Relaxed crystal structures

Ca2HgCdS4 (R-3m), relaxed in r2SCAN+rVV10:
{"group": "R-3m", "cell": {"a": 3.981, "c": 37.832}, "sites": [["Hg", "3a", 0, 0, 0], ["Cd", "3b", 0, 0, 0.5], ["Ca", "6c", 0, 0, 0.2497], ["S", "6c", 0, 0, 0.1269], ["S", "6c", 0, 0, 0.3741]]}

Rb2Li2HgCdS4 (P-4m2), relaxed in r2SCAN+rVV10:
{"group": "P-4m2", "cell": {"a": 4.168, "c": 13.684}, "sites": [["Cd", "1a", 0, 0, 0], ["Li", "1b", 0.5, 0.5, 0], ["Hg", "1c", 0.5, 0.5, 0.5], ["Li", "1d", 0, 0, 0.5], ["S", "2g", 0, 0.5, 0.1056], ["S", "2g", 0, 0.5, 0.3909], ["Rb", "2g", 0, 0.5, 0.7498]]}

Li2Tl2HgCdS4 (P-4m2), relaxed in r2SCAN:
{"group": "P-4m2", "cell": {"a": 4.155, "c": 13.481}, "sites": [["Cd", "1a", 0, 0, 0], ["Li", "1b", 0.5, 0.5, 0], ["Hg", "1c", 0.5, 0.5, 0.5], ["Li", "1d", 0, 0, 0.5], ["S", "2g", 0, 0.5, 0.1079], ["S", "2g", 0, 0.5, 0.388], ["Tl", "2g", 0, 0.5, 0.7501]]}

Rb2Li2HgCdS4 (P-4m2), relaxed in r2SCAN:
{"group": "P-4m2", "cell": {"a": 4.2, "c": 13.854}, "sites": [["Cd", "1a", 0, 0, 0], ["Li", "1b", 0.5, 0.5, 0], ["Hg", "1c", 0.5, 0.5, 0.5], ["Li", "1d", 0, 0, 0.5], ["S", "2g", 0, 0.5, 0.1036], ["S", "2g", 0, 0.5, 0.3928], ["Rb", "2g", 0, 0.5, 0.7499]]}

HgCdSnS4 (Imma), relaxed in r2SCAN+rVV10:
{"group": "Imma", "cell": {"a": 7.666, "b": 7.787, "c": 10.863}, "sites": [["Sn", "4a", 0, 0, 0], ["Cd", "4d", 0.25, 0.25, 0.75], ["Hg", "4e", 0, 0.25, 0.3502], ["S", "8h", 0, 0.9787, 0.2314], ["S", "8i", 0.2302, 0.25, 0.9997]]}

Hg2CdS3 (C2), relaxed in r2SCAN:
{"group": "C2", "cell": {"a": 6.983, "b": 4.338, "c": 9.713, "beta": 84.32}, "sites": [["Cd", "2a", 0, 0.6, 0], ["Hg", "4c", 0.3617, 0.5992, 0.6706], ["S", "2b", 0, 0.4458, 0.5], ["S", "4c", 0.2588, 0.7501, 0.1545]]}

HgCdSnS4 (I-4), relaxed in r2SCAN+rVV10:
{"group": "I-4", "cell": {"a": 5.591, "c": 11.204}, "sites": [["Sn", "2a", 0, 0, 0], ["Cd", "2b", 0, 0, 0.5], ["Hg", "2c", 0, 0.5, 0.25], ["S", "8g", 0.2668, 0.2114, 0.1323]]}
